Relaxed structures from a DFT study of these cases:
- a 2-atom Rh cluster on monolayer 1T-PtSe2
- a single Rh adatom on monolayer 1T-PtSe2
- a 3-atom Rh cluster on monolayer 1T-PtSe2
- a 4-atom Rh cluster on monolayer 1T-PtSe2
- a 5-atom Rh cluster on monolayer 1T-PtSe2
- a 6-atom Rh cluster on monolayer 1T-PtSe2

They can include metastable forms and reference structures, such as a clean host or a free molecule. Learned potentials proposed many of the starting structures, and made any amorphous part.

A slab (Pt16Rh5Se32, net moment 1 μB), relaxed in r2SCAN+rVV10:
53
Lattice="14.7368 0 0 7.3684 12.7624 0 0 0 21.2" pbc="T T F"
Se 16.397 5.182 1.715
Se 14.526 8.417 1.713
Se 12.725 5.219 1.83
Se 18.328 8.453 1.821
Se 3.707 2.135 2.026
Se 7.365 2.125 2.005
Se 11.018 2.086 1.962
Se 14.713 2.051 2.001
Se 9.157 5.307 1.962
Se 5.601 5.36 2.036
Se 10.973 8.525 2
Se 12.912 11.715 2.025
Se 16.654 11.745 2.034
Se 9.21 11.699 2.14
Se 7.353 8.563 2.172
Se 20.303 11.658 2.172
Pt 18.239 6.286 3.039
Pt 16.405 9.463 3.033
Pt 14.597 6.301 3.09
Pt 7.406 0.018 3.347
Pt 5.56 3.214 3.348
Pt 9.207 3.188 3.301
Pt 12.857 3.16 3.268
Pt 16.543 3.204 3.264
Pt 11.008 6.363 3.267
Pt 20.024 9.433 3.319
Pt 12.888 9.534 3.262
Pt 3.722 0.022 3.386
Pt 11.098 0.03 3.425
Pt 7.418 6.405 3.425
Pt 0.035 0.003 3.488
Pt 9.231 9.601 3.487
Se 16.445 7.37 4.33
Se 14.692 4.281 4.545
Se 12.894 7.392 4.544
Se 3.697 4.325 4.633
Se 11.049 4.253 4.599
Se 14.805 10.609 4.63
Se 5.569 1.088 4.687
Se 9.219 1.091 4.684
Se 12.923 1.132 4.739
Se 1.902 1.161 4.707
Se 7.397 4.247 4.684
Se 9.284 7.435 4.739
Se 11.167 10.639 4.707
Se 5.83 7.564 4.955
Se 18.675 10.836 4.954
Se 7.8 10.884 5.127
Rh 3.901 6.553 5.669
Rh 16.835 9.667 5.666
Rh 5.852 9.759 5.893
Rh 16.324 7.291 6.619
Rh 18.617 8.623 7.023

A slab (Pt16Rh5Se32, net moment 1 μB), relaxed in r2SCAN+rVV10:
53
Lattice="14.7368 0 0 7.3684 12.7624 0 0 0 21.2" pbc="T T F"
Se 9.135 5.358 1.812
Se 7.203 2.033 1.896
Se 11.07 2.045 1.865
Se 12.975 5.341 1.858
Se 11.05 8.701 1.897
Se 14.826 2.085 2.033
Se 14.743 8.525 2.026
Se 12.859 11.716 1.978
Se 16.569 11.685 2.028
Se 3.671 2.14 2.053
Se 5.528 5.312 2.076
Se 16.606 5.302 2.08
Se 7.378 8.505 2.082
Se 18.438 8.501 2.079
Se 9.197 11.681 2.06
Se 20.289 11.694 2.083
Pt 9.149 3.167 3.046
Pt 11.044 6.441 3.045
Pt 12.923 3.173 3.201
Pt 3.674 0.002 3.35
Pt 11.043 0.005 3.341
Pt 14.73 6.385 3.331
Pt 12.882 9.607 3.321
Pt 14.698 12.755 3.318
Pt 1.861 3.183 3.42
Pt 5.516 3.164 3.372
Pt 3.698 6.377 3.411
Pt 7.402 6.358 3.361
Pt 5.542 9.568 3.407
Pt 9.23 9.588 3.383
Pt 16.577 9.573 3.375
Pt 7.396 12.757 3.411
Se 11.016 4.276 4.315
Se 7.481 4.173 4.627
Se 9.335 7.378 4.631
Se 12.874 7.449 4.646
Se 5.518 1.042 4.674
Se 1.862 1.054 4.735
Se 9.19 1.081 4.653
Se 12.824 1.154 4.676
Se 3.704 4.253 4.748
Se 14.621 4.272 4.67
Se 5.567 7.426 4.728
Se 16.561 7.441 4.705
Se 7.379 10.627 4.75
Se 14.727 10.642 4.682
Se 18.418 10.65 4.707
Se 11.07 10.652 4.682
Rh 9.617 3.21 5.823
Rh 11.241 6.019 5.826
Rh 11.942 2.361 6.575
Rh 13.136 4.436 6.574
Rh 10.914 4.341 7.7

A slab (Pt16Rh5Se32, net moment 1 μB), relaxed in r2SCAN+rVV10:
53
Lattice="14.7368 0 0 7.3684 12.7624 0 0 0 21.2" pbc="T T F"
Se 5.575 5.494 1.811
Se 14.878 8.426 1.821
Se 18.527 8.467 1.816
Se 16.709 11.626 1.821
Se 7.387 8.488 1.932
Se 20.227 11.699 1.922
Se 3.698 2.104 2.031
Se 7.371 2.161 1.992
Se 16.62 5.275 1.993
Se 12.87 11.704 1.955
Se 11.04 2.144 2.061
Se 14.751 2.131 2.076
Se 9.246 5.306 2.071
Se 12.881 5.343 2.069
Se 10.984 8.526 2.068
Se 9.195 11.687 2.056
Pt 5.537 3.342 3.15
Pt 13.036 9.506 3.094
Pt 14.831 12.701 3.11
Pt 3.742 6.402 3.245
Pt 16.676 9.53 3.175
Pt 5.543 9.572 3.234
Pt 7.369 6.408 3.304
Pt 14.796 6.396 3.298
Pt 18.412 12.73 3.298
Pt 22.063 12.753 3.346
Pt 1.869 3.187 3.379
Pt 9.193 3.182 3.394
Pt 12.892 3.201 3.382
Pt 11.04 6.408 3.415
Pt 9.162 9.577 3.401
Pt 11.056 12.718 3.375
Se 5.533 7.479 4.589
Se 16.651 7.461 4.58
Se 14.77 10.613 4.552
Se 18.434 10.592 4.569
Se 9.106 0.991 4.672
Se 12.856 1.042 4.67
Se 7.322 4.249 4.67
Se 3.741 4.293 4.7
Se 11.054 4.254 4.729
Se 14.754 4.292 4.682
Se 9.172 7.453 4.712
Se 12.939 7.551 4.669
Se 7.279 10.636 4.666
Se 1.887 1.108 4.753
Se 10.794 10.799 5.042
Se 5.058 0.816 5.279
Rh 12.782 9.84 5.74
Rh 5.521 2.991 5.812
Rh 14.468 12.713 5.802
Rh 3.318 1.701 6.579
Rh 11.768 12.022 6.824

A slab (Pt16Rh5Se32, net moment 3 μB), relaxed in r2SCAN+rVV10:
53
Lattice="14.7368 0 0 7.3684 12.7624 0 0 0 21.2" pbc="T T F"
Se 16.603 11.957 1.78
Se 7.407 2.174 1.912
Se 5.644 5.288 1.937
Se 16.569 5.258 1.906
Se 14.709 8.522 1.944
Se 18.425 8.526 1.948
Se 3.701 2.121 1.998
Se 11.087 2.159 1.998
Se 12.777 5.293 2.011
Se 9.206 5.361 2.031
Se 12.881 11.707 1.98
Se 14.721 2.119 2.054
Se 7.351 8.499 2.099
Se 11.037 8.493 2.093
Se 9.194 11.684 2.061
Se 20.258 11.681 2.057
Pt 16.572 9.74 3.072
Pt 7.389 0.055 3.237
Pt 3.712 6.352 3.17
Pt 14.709 6.356 3.233
Pt 3.692 0.002 3.341
Pt 11.036 0.039 3.312
Pt 1.857 3.184 3.325
Pt 5.575 3.187 3.29
Pt 9.223 3.211 3.299
Pt 12.902 9.582 3.34
Pt 12.869 3.187 3.385
Pt 7.377 6.364 3.395
Pt 11.025 6.38 3.423
Pt 9.197 9.57 3.41
Pt 20.218 9.553 3.391
Pt 22.091 12.755 3.384
Se 5.562 1.063 4.626
Se 9.193 1.092 4.61
Se 18.304 10.616 4.625
Se 14.773 10.674 4.587
Se 1.853 1.066 4.681
Se 12.872 1.051 4.708
Se 3.752 4.186 4.692
Se 7.387 4.219 4.658
Se 11.027 4.237 4.708
Se 14.788 4.266 4.659
Se 16.58 7.13 4.678
Se 5.435 7.362 4.705
Se 13.017 7.483 4.702
Se 7.333 10.63 4.722
Se 11.068 10.65 4.693
Se 9.195 7.451 4.759
Rh 16.411 9.189 5.694
Rh 18.31 6.259 6.014
Rh 15.764 5.699 6.389
Rh 14.436 7.765 6.634
Rh 16.821 7.624 7.604

A slab (Pt16Rh5Se32, net moment 3 μB), relaxed in r2SCAN+rVV10:
53
Lattice="14.7368 0 0 7.3684 12.7624 0 0 0 21.2" pbc="T T F"
Se 20.448 11.606 1.788
Se 7.406 2.115 1.904
Se 11.09 2.147 1.921
Se 9.262 5.401 1.913
Se 7.415 8.483 1.899
Se 18.443 8.484 1.943
Se 12.821 11.6 1.854
Se 9.274 11.672 1.878
Se 16.593 11.664 1.868
Se 3.719 2.121 1.96
Se 14.758 2.127 1.978
Se 5.566 5.305 1.969
Se 16.589 5.309 1.998
Se 11.13 8.507 1.954
Se 14.756 8.49 2.01
Se 12.908 5.293 2.053
Pt 14.77 12.739 3.125
Pt 18.497 12.695 3.055
Pt 9.222 3.206 3.17
Pt 5.579 9.555 3.219
Pt 9.257 9.563 3.22
Pt 7.454 12.712 3.22
Pt 11.076 12.722 3.243
Pt 1.87 3.173 3.305
Pt 5.564 3.176 3.284
Pt 3.717 6.371 3.292
Pt 7.414 6.401 3.273
Pt 11.067 6.41 3.323
Pt 14.762 6.368 3.349
Pt 12.923 9.575 3.317
Pt 16.623 9.573 3.273
Pt 12.9 3.151 3.356
Se 12.871 0.901 4.522
Se 7.42 10.604 4.543
Se 18.476 10.674 4.514
Se 1.881 1.03 4.605
Se 5.568 1.013 4.557
Rh 9.38 1.011 4.554
Se 3.718 4.24 4.622
Se 7.412 4.254 4.596
Se 5.559 7.453 4.603
Se 9.225 7.481 4.604
Se 16.63 7.45 4.63
Se 11.062 10.633 4.595
Se 14.767 4.217 4.66
Se 10.937 4.256 4.733
Se 12.923 7.45 4.676
Se 14.79 10.686 4.653
Rh 11.39 2.164 5.805
Rh 7.361 0.189 5.902
Rh 8.91 3.089 6.112
Rh 9.769 0.808 7.093
Se 7.677 1.767 7.602

A slab (Pt16Rh5Se32), relaxed in PBEsol:
53
Lattice="14.8016 0 0 7.4008 12.8186 0 0 0 21.2933" pbc="T T F"
Se 15.001 8.417 1.825
Se 18.67 8.53 1.827
Se 5.611 5.505 1.856
Se 16.84 11.658 1.85
Se 12.892 11.774 1.855
Se 7.393 2.213 2.015
Se 16.674 5.295 2.048
Se 7.44 8.524 2.018
Se 20.339 11.771 2.023
Se 3.686 2.139 2.052
Se 10.963 8.542 2.097
Se 9.222 11.745 2.144
Se 14.8 2.136 2.176
Se 11.07 2.151 2.165
Se 9.272 5.314 2.162
Se 12.918 5.366 2.158
Pt 13.057 9.535 2.931
Pt 14.873 12.771 2.98
Pt 5.532 3.38 3.145
Pt 3.76 6.436 3.235
Pt 16.799 9.535 3.156
Pt 7.391 6.432 3.348
Pt 14.856 6.428 3.332
Pt 5.591 9.623 3.28
Pt 11.144 12.792 3.347
Pt 1.871 3.207 3.417
Pt 12.932 3.217 3.448
Pt 18.493 12.777 3.354
Pt 22.168 12.816 3.432
Pt 9.204 3.186 3.456
Pt 11.066 6.441 3.461
Pt 9.207 9.628 3.475
Se 14.837 10.64 4.319
Se 9.069 0.921 4.626
Se 5.539 7.509 4.585
Se 16.741 7.486 4.555
Se 12.991 7.67 4.606
Se 18.522 10.618 4.575
Se 12.902 1.049 4.712
Se 7.299 4.242 4.691
Se 3.746 4.324 4.682
Se 14.812 4.318 4.702
Se 9.196 7.484 4.739
Se 7.317 10.689 4.721
Se 1.966 1.111 4.76
Se 11.082 4.276 4.759
Se 10.929 10.868 4.979
Se 5.18 0.795 5.251
Rh 12.968 9.971 5.627
Rh 14.537 12.516 5.735
Rh 5.475 3.008 5.79
Rh 3.39 1.629 6.584
Rh 11.826 12.064 6.785

A slab (Pt16Rh5Se32), relaxed in rev-vdW-DF2:
53
Lattice="14.8747 0 0 7.4374 12.8819 0 0 0 21.3984" pbc="T T F"
Se 5.635 5.517 1.839
Se 15.062 8.467 1.81
Se 18.761 8.567 1.799
Se 16.906 11.725 1.839
Se 12.963 11.825 1.892
Se 7.424 2.216 2.023
Se 16.758 5.322 2.018
Se 7.457 8.552 1.972
Se 20.428 11.824 1.985
Se 3.718 2.148 2.06
Se 14.876 2.146 2.149
Se 11.126 2.16 2.141
Se 9.316 5.337 2.131
Se 12.984 5.388 2.127
Se 11.039 8.581 2.074
Se 9.284 11.814 2.128
Pt 13.129 9.576 2.991
Pt 14.946 12.834 3.047
Pt 5.564 3.397 3.193
Pt 3.778 6.469 3.242
Pt 16.878 9.585 3.161
Pt 7.427 6.464 3.347
Pt 14.929 6.459 3.333
Pt 5.616 9.669 3.28
Pt 1.879 3.228 3.428
Pt 18.584 12.84 3.361
Pt 11.194 12.857 3.397
Pt 22.276 12.877 3.43
Pt 9.254 3.203 3.469
Pt 12.999 3.231 3.452
Pt 11.123 6.466 3.462
Pt 9.257 9.669 3.458
Se 14.917 10.685 4.406
Se 5.569 7.547 4.619
Se 16.823 7.525 4.589
Se 18.614 10.668 4.608
Se 9.136 0.938 4.695
Se 12.97 1.05 4.745
Se 14.883 4.343 4.738
Se 3.751 4.366 4.735
Se 13.049 7.676 4.671
Se 7.36 10.735 4.741
Se 1.962 1.133 4.819
Se 7.354 4.283 4.752
Se 11.14 4.296 4.798
Se 9.242 7.524 4.76
Se 10.947 10.932 5.073
Se 5.202 0.814 5.335
Rh 13.002 10.011 5.705
Rh 14.609 12.586 5.835
Rh 5.496 3.049 5.868
Rh 3.387 1.655 6.681
Rh 11.887 12.133 6.891

A slab (Pt16Rh5Se32, net moment 2.8 μB), relaxed in PBEsol:
53
Lattice="14.8016 0 0 7.4008 12.8186 0 0 0 21.2933" pbc="T T F"
Se 16.68 12.026 1.832
Se 16.643 5.272 1.911
Se 14.755 8.566 1.94
Se 3.728 2.131 2.044
Se 7.45 2.182 1.966
Se 5.695 5.297 1.97
Se 18.528 8.571 1.952
Se 12.941 11.769 2.027
Se 14.771 2.127 2.113
Se 11.135 2.159 2.068
Se 12.808 5.298 2.065
Se 9.256 5.381 2.091
Se 11.075 8.523 2.148
Se 9.229 11.736 2.119
Se 20.34 11.735 2.127
Se 7.384 8.534 2.159
Pt 16.643 9.784 3.023
Pt 3.742 6.375 3.129
Pt 14.768 6.386 3.2
Pt 7.424 0.056 3.266
Pt 1.867 3.205 3.327
Pt 5.607 3.201 3.311
Pt 9.267 3.223 3.331
Pt 12.959 9.624 3.342
Pt 3.708 0.004 3.36
Pt 11.079 0.038 3.357
Pt 12.923 3.2 3.429
Pt 7.415 6.388 3.422
Pt 9.235 9.613 3.439
Pt 20.302 9.588 3.416
Pt 22.186 12.812 3.415
Pt 11.071 6.407 3.463
Se 5.583 1.069 4.62
Se 9.229 1.099 4.622
Se 14.871 4.313 4.628
Se 16.651 7.191 4.599
Se 18.354 10.632 4.604
Se 14.852 10.699 4.553
Se 1.865 1.082 4.668
Se 12.93 1.051 4.722
Se 3.763 4.23 4.663
Se 7.421 4.237 4.658
Se 11.071 4.255 4.72
Se 5.441 7.376 4.672
Se 13.097 7.523 4.674
Se 7.361 10.674 4.72
Se 11.123 10.698 4.679
Se 9.232 7.486 4.764
Rh 16.492 9.248 5.647
Rh 18.381 6.304 5.935
Rh 15.838 5.754 6.311
Rh 14.536 7.816 6.56
Rh 16.906 7.659 7.523

A slab (Pt16Rh5Se32, net moment 2.7 μB), relaxed in rev-vdW-DF2:
53
Lattice="14.8747 0 0 7.4374 12.8819 0 0 0 21.3984" pbc="T T F"
Se 16.76 12.071 1.812
Se 7.486 2.197 1.934
Se 16.731 5.307 1.918
Se 14.838 8.616 1.95
Se 3.74 2.144 2.028
Se 11.187 2.173 2.032
Se 5.717 5.326 1.957
Se 12.875 5.33 2.038
Se 18.604 8.612 1.969
Se 13.002 11.82 2.008
Se 14.853 2.139 2.089
Se 9.295 5.404 2.059
Se 7.418 8.576 2.137
Se 11.133 8.569 2.127
Se 9.278 11.797 2.097
Se 20.442 11.79 2.099
Pt 16.723 9.835 3.086
Pt 3.765 6.405 3.178
Pt 14.84 6.419 3.232
Pt 7.461 0.054 3.268
Pt 5.634 3.216 3.321
Pt 9.312 3.238 3.335
Pt 3.727 0.005 3.374
Pt 11.133 0.035 3.357
Pt 1.877 3.222 3.352
Pt 12.987 3.216 3.426
Pt 7.453 6.42 3.432
Pt 20.405 9.639 3.432
Pt 9.28 9.662 3.447
Pt 13.022 9.674 3.366
Pt 22.295 12.876 3.423
Pt 11.124 6.438 3.463
Se 14.909 10.769 4.625
Se 1.871 1.083 4.713
Se 5.618 1.074 4.66
Se 9.275 1.103 4.652
Se 3.792 4.228 4.732
Se 7.46 4.255 4.696
Se 14.932 4.325 4.683
Se 16.731 7.207 4.683
Se 5.484 7.42 4.735
Se 13.152 7.556 4.731
Se 18.463 10.698 4.675
Se 11.172 10.751 4.725
Se 12.989 1.059 4.753
Se 11.128 4.276 4.752
Se 9.281 7.522 4.8
Se 7.4 10.729 4.762
Rh 16.556 9.28 5.73
Rh 18.474 6.324 6.03
Rh 15.909 5.767 6.417
Rh 14.585 7.844 6.666
Rh 16.981 7.693 7.635

A slab (Pt16Rh6Se32, net moment 2 μB), relaxed in r2SCAN+rVV10:
54
Lattice="14.7368 0 0 7.3684 12.7624 0 0 0 21.2" pbc="T T F"
Se 16.684 5.221 1.788
Se 5.699 5.179 1.895
Se 14.689 8.54 1.936
Se 18.449 8.566 1.858
Se 3.731 2.114 2.041
Se 7.392 2.095 2.026
Se 11.042 2.106 2.025
Se 14.714 2.14 2.038
Se 9.243 5.298 2.002
Se 12.746 5.275 1.969
Se 7.388 8.488 2.002
Se 9.208 11.713 2.049
Se 20.253 11.745 2.031
Se 16.564 11.824 2.001
Se 11.035 8.492 2.054
Se 12.907 11.702 2.07
Pt 3.784 6.347 3.042
Pt 14.795 6.291 3.008
Pt 16.572 9.608 3.206
Pt 9.218 3.178 3.339
Pt 16.593 3.219 3.31
Pt 7.404 6.338 3.321
Pt 20.262 9.575 3.284
Pt 3.682 0.005 3.387
Pt 7.365 0.013 3.41
Pt 11.044 0.029 3.384
Pt 14.729 0.019 3.373
Pt 5.58 3.161 3.367
Pt 12.846 3.191 3.357
Pt 11.027 6.37 3.394
Pt 9.198 9.572 3.362
Pt 12.873 9.556 3.374
Se 16.621 7.464 4.436
Se 14.725 4.387 4.599
Se 5.508 7.425 4.581
Se 1.835 1.105 4.693
Se 5.515 1.055 4.742
Se 9.208 1.081 4.718
Se 12.899 1.078 4.718
Se 7.399 4.244 4.684
Se 11.032 4.241 4.704
Se 3.699 4.299 4.681
Se 9.173 7.45 4.704
Se 14.752 10.52 4.698
Se 7.342 10.632 4.668
Se 11.028 10.646 4.707
Se 18.436 10.581 4.669
Se 12.635 7.592 4.921
Rh 14.711 6.729 5.737
Rh 18.319 6.485 5.837
Rh 17.369 8.909 6.167
Rh 16.437 4.803 6.316
Rh 14.973 9.067 6.646
Rh 16.42 7.039 7.564

A slab (Pt16Rh6Se32, net moment 6 μB), relaxed in r2SCAN+rVV10:
54
Lattice="14.7368 0 0 7.3684 12.7624 0 0 0 21.2" pbc="T T F"
Se 18.421 8.51 1.838
Se 5.559 5.447 1.867
Se 14.831 8.416 1.87
Se 20.137 11.665 1.87
Se 3.707 2.187 1.953
Se 16.562 5.338 1.968
Se 7.359 8.486 1.967
Se 12.937 11.649 1.953
Se 9.146 11.689 1.954
Se 16.604 11.703 1.968
Se 7.392 2.116 2.055
Se 11.069 2.149 2.108
Se 14.734 2.152 2.056
Se 9.221 5.292 2.108
Se 12.867 5.322 2.108
Se 11.031 8.492 2.054
Pt 3.686 0 3.24
Pt 5.532 3.323 3.213
Pt 18.432 6.422 3.24
Pt 13.004 9.501 3.214
Pt 16.607 9.542 3.242
Pt 20.224 9.563 3.242
Pt 21.99 12.703 3.218
Pt 16.597 3.242 3.334
Pt 7.347 6.392 3.345
Pt 14.756 6.394 3.346
Pt 9.158 9.561 3.335
Pt 14.772 12.721 3.336
Pt 18.422 12.74 3.346
Pt 9.207 3.172 3.436
Pt 12.912 3.197 3.436
Pt 11.038 6.393 3.436
Se 3.74 4.297 4.641
Se 5.492 7.477 4.604
Se 16.624 7.458 4.606
Se 14.745 10.566 4.643
Se 18.41 10.59 4.606
Se 7.306 10.662 4.644
Se 5.537 0.752 4.725
Se 9.215 1.016 4.712
Se 12.959 1.011 4.719
Se 2.106 1.225 4.722
Se 7.289 4.224 4.718
Se 14.775 4.281 4.711
Se 9.166 7.464 4.711
Se 12.907 7.528 4.72
Se 10.785 10.779 4.72
Se 11.052 4.254 4.769
Rh 5.196 2.701 5.852
Rh 12.638 10.1 5.858
Rh 7.966 12.714 5.859
Rh 3.117 1.364 6.78
Rh 10.161 11.577 6.781
Rh 12.53 12.57 6.784

A slab (Pt16Rh6Se32, net moment 4 μB), relaxed in r2SCAN+rVV10:
54
Lattice="14.7368 0 0 7.3684 12.7624 0 0 0 21.2" pbc="T T F"
Se 7.361 2.28 1.908
Se 12.762 5.226 1.919
Se 9.21 5.326 1.942
Se 7.474 8.463 1.931
Se 14.69 8.485 1.864
Se 18.493 8.496 1.949
Se 16.582 11.785 1.924
Se 11.068 2.159 2.021
Se 5.569 5.293 2.002
Se 16.633 5.268 1.976
Se 11.01 8.485 1.983
Se 12.867 11.704 2.006
Se 3.696 2.106 2.093
Se 14.75 2.13 2.103
Se 9.2 11.713 2.094
Se 20.27 11.71 2.068
Pt 14.709 6.338 3.149
Pt 7.366 0.112 3.195
Pt 16.564 9.58 3.178
Pt 11.041 0.043 3.345
Pt 9.207 3.235 3.312
Pt 3.721 6.365 3.314
Pt 7.406 6.373 3.317
Pt 11.026 6.356 3.316
Pt 5.614 9.518 3.272
Pt 12.865 9.541 3.283
Pt 14.729 0.002 3.429
Pt 1.863 3.199 3.403
Pt 5.552 3.203 3.368
Pt 12.884 3.204 3.384
Pt 9.213 9.553 3.362
Pt 11.063 12.745 3.413
Se 16.625 7.503 4.542
Se 12.931 7.416 4.621
Se 14.727 10.413 4.623
Se 5.608 1.025 4.706
Se 1.852 1.067 4.749
Se 9.162 1.076 4.661
Se 12.873 1.073 4.731
Se 3.712 4.273 4.703
Se 7.392 4.278 4.67
Se 11.03 4.266 4.675
Se 14.74 4.355 4.684
Se 5.52 7.447 4.681
Se 9.219 7.429 4.673
Se 7.33 10.586 4.717
Se 11.072 10.593 4.692
Se 18.169 10.735 4.678
Rh 19.517 9.385 5.933
Rh 15.072 12.291 5.888
Rh 14.888 6.992 5.956
Rh 17.222 8.346 6.668
Rh 15.032 9.505 6.723
Rh 17.144 10.861 6.744

A slab (Pt16Rh6Se32, net moment 2 μB), relaxed in r2SCAN+rVV10:
54
Lattice="14.7368 0 0 7.3684 12.7624 0 0 0 21.2" pbc="T T F"
Se 9.051 11.558 1.825
Se 7.422 2.162 1.887
Se 20.241 11.646 1.914
Se 3.655 2.136 1.967
Se 11.075 2.116 1.984
Se 14.735 2.138 1.985
Se 9.207 5.349 2.03
Se 5.489 5.434 1.979
Se 7.318 8.447 1.951
Se 18.412 8.465 1.995
Se 16.654 11.605 1.953
Se 12.853 11.685 1.998
Se 12.9 5.342 2.06
Se 16.576 5.339 2.084
Se 11.052 8.514 2.061
Se 14.733 8.528 2.107
Pt 5.542 3.236 3.216
Pt 10.896 12.697 3.154
Pt 14.784 12.75 3.167
Pt 22.074 12.716 3.241
Pt 9.229 3.186 3.301
Pt 12.9 3.183 3.336
Pt 16.571 3.189 3.349
Pt 5.514 9.546 3.283
Pt 9.146 9.536 3.299
Pt 18.454 12.722 3.289
Pt 7.352 6.404 3.361
Pt 11.047 6.392 3.381
Pt 14.729 6.393 3.414
Pt 18.412 6.401 3.407
Pt 12.872 9.608 3.418
Pt 16.613 9.556 3.385
Se 12.916 1.033 4.622
Se 1.792 1.051 4.627
Se 7.33 10.624 4.605
Se 9.32 1.071 4.672
Se 5.835 1.255 4.658
Se 3.728 4.155 4.697
Se 7.387 4.205 4.65
Se 11.053 4.238 4.67
Se 14.726 4.236 4.697
Se 5.528 7.473 4.69
Se 9.195 7.459 4.694
Se 12.875 7.466 4.731
Se 18.463 10.631 4.653
Se 10.985 10.745 4.681
Se 16.575 7.449 4.751
Se 14.78 10.751 4.752
Rh 3.941 0.519 5.748
Rh 7.498 0.134 6.002
Rh 12.835 11.235 6.208
Rh 6.602 2.615 6.386
Rh 4.155 2.843 6.67
Rh 5.545 0.67 7.646

A slab (Pt16Rh6Se32, net moment 4.5 μB), relaxed in r2SCAN+rVV10:
54
Lattice="14.7368 0 0 7.3684 12.7624 0 0 0 21.2" pbc="T T F"
Se 11.102 2.311 1.853
Se 9.256 5.344 1.893
Se 12.934 5.375 1.944
Se 7.553 8.459 1.853
Se 11.122 8.514 1.944
Se 3.667 2.117 2.047
Se 7.37 2.124 1.976
Se 5.525 5.321 1.976
Se 14.656 8.462 1.985
Se 18.398 8.495 1.981
Se 16.556 11.686 1.981
Se 20.267 11.701 2.011
Se 14.728 2.124 2.067
Se 16.561 5.314 2.054
Se 9.203 11.693 2.067
Se 12.883 11.685 2.054
Pt 11.058 0.132 3.139
Pt 5.643 9.51 3.139
Pt 9.242 3.241 3.244
Pt 7.428 6.384 3.244
Pt 7.368 0.006 3.332
Pt 5.538 3.197 3.319
Pt 12.892 3.255 3.32
Pt 3.689 6.378 3.332
Pt 11.078 6.396 3.263
Pt 9.265 9.537 3.32
Pt 16.523 9.54 3.294
Pt 16.573 3.185 3.385
Pt 14.72 6.374 3.375
Pt 12.88 9.561 3.376
Pt 22.076 12.746 3.394
Pt 11.045 12.759 3.385
Se 9.187 1.132 4.633
Se 7.403 4.274 4.601
Se 11.043 4.299 4.609
Se 5.574 7.39 4.633
Se 9.244 7.413 4.609
Se 1.826 1.054 4.716
Se 5.537 1.084 4.671
Se 12.784 1.067 4.708
Se 3.707 4.253 4.671
Se 14.723 4.254 4.706
Se 12.867 7.429 4.678
Se 16.632 7.457 4.718
Se 7.316 10.538 4.708
Se 11.046 10.623 4.706
Se 14.774 10.675 4.718
Se 18.063 10.429 5.002
Rh 20.041 9.507 5.848
Rh 18.254 12.602 5.848
Rh 20.771 11.992 6.187
Rh 17.669 8.723 6.621
Rh 16.389 10.939 6.621
Rh 18.857 10.887 7.681

A slab (Pt16Rh6Se32), relaxed in r2SCAN+rVV10:
54
Lattice="14.7368 0 0 7.3684 12.7624 0 0 0 21.2" pbc="T T F"
Se 17.242 4.98 1.586
Se 10.583 8.574 1.604
Se 8.912 5.232 1.835
Se 13.05 5.318 1.807
Se 3.766 2.019 1.925
Se 11.013 2.145 1.931
Se 12.833 11.826 1.856
Se 7.346 2.005 1.993
Se 14.755 2.141 1.992
Se 5.63 5.298 2.011
Se 14.976 8.537 1.957
Se 9.159 11.702 2.037
Pt 15.296 6.117 2.059
Se 7.289 8.489 2.094
Se 18.412 8.533 2.137
Pt 12.767 9.443 2.06
Se 16.515 11.6 2.1
Se 20.241 11.686 2.059
Pt 10.916 6.346 2.57
Pt 1.979 3.143 3.225
Pt 11.015 0.023 3.327
Pt 5.544 3.137 3.3
Pt 9.134 3.178 3.258
Pt 12.921 3.247 3.255
Pt 3.8 6.32 3.337
Rh 13.294 7.22 3.348
Pt 11.021 12.726 3.342
Pt 14.704 0.034 3.363
Pt 7.377 6.372 3.423
Pt 9.125 9.593 3.398
Pt 14.679 12.678 3.376
Pt 20.243 9.601 3.453
Pt 16.595 9.542 3.564
Se 11.013 4.485 4.385
Se 12.826 1.124 4.627
Rh 16.109 5.556 4.574
Se 5.486 1.029 4.662
Se 1.826 1.092 4.67
Se 9.187 1.078 4.66
Se 3.646 4.239 4.703
Se 7.352 4.197 4.675
Se 7.333 10.711 4.749
Se 5.566 7.454 4.777
Rh 12.711 9.351 4.791
Se 10.794 10.759 4.849
Se 18.447 10.759 4.783
Se 9 7.625 4.944
Se 14.606 3.821 5.044
Se 14.733 10.683 4.995
Rh 11.301 6.917 5.103
Se 17.15 7.67 5.157
Rh 14.832 7.947 5.341
Rh 13.554 5.833 5.623
Se 12.723 7.987 6.716

A slab (Pt16Rh6Se32, net moment 2.5 μB), relaxed in PBEsol:
54
Lattice="14.8016 0 0 7.4008 12.8186 0 0 0 21.2933" pbc="T T F"
Se 3.702 2.227 1.893
Se 9.171 11.706 1.896
Se 13.03 11.702 1.896
Se 7.463 2.141 2.044
Se 14.765 2.187 2.043
Se 5.56 5.527 1.973
Se 14.958 8.445 1.974
Se 11.075 8.49 2.046
Se 18.503 8.547 2.027
Se 20.188 11.665 1.974
Se 16.642 5.419 2.06
Se 7.339 8.499 2.063
Se 16.724 11.72 2.061
Se 11.125 2.145 2.189
Se 9.245 5.317 2.189
Se 12.933 5.358 2.189
Pt 3.7 0 3.105
Pt 5.561 3.303 3.156
Pt 13.033 9.555 3.16
Pt 22.112 12.779 3.159
Pt 16.657 3.248 3.293
Pt 9.21 9.597 3.297
Pt 14.837 12.792 3.296
Pt 7.375 6.412 3.43
Pt 14.817 6.43 3.429
Pt 18.507 6.45 3.363
Pt 16.685 9.589 3.364
Pt 20.315 9.598 3.365
Pt 18.513 12.796 3.429
Pt 9.244 3.181 3.467
Pt 12.975 3.211 3.467
Pt 11.084 6.426 3.468
Se 5.514 0.865 4.539
Se 2.046 1.139 4.541
Se 10.94 10.819 4.545
Se 3.739 4.234 4.612
Se 7.415 10.736 4.616
Se 14.75 10.668 4.615
Se 9.226 1.02 4.71
Se 13.074 1 4.704
Se 7.278 4.199 4.705
Se 14.858 4.274 4.709
Se 5.528 7.493 4.697
Se 9.222 7.523 4.711
Se 16.677 7.489 4.696
Se 12.95 7.617 4.705
Se 18.499 10.655 4.697
Se 11.101 4.272 4.772
Rh 5.12 2.689 5.838
Rh 12.718 10.25 5.84
Rh 8.066 12.706 5.84
Rh 3.016 1.271 6.631
Rh 10.347 11.596 6.634
Rh 12.541 12.782 6.631
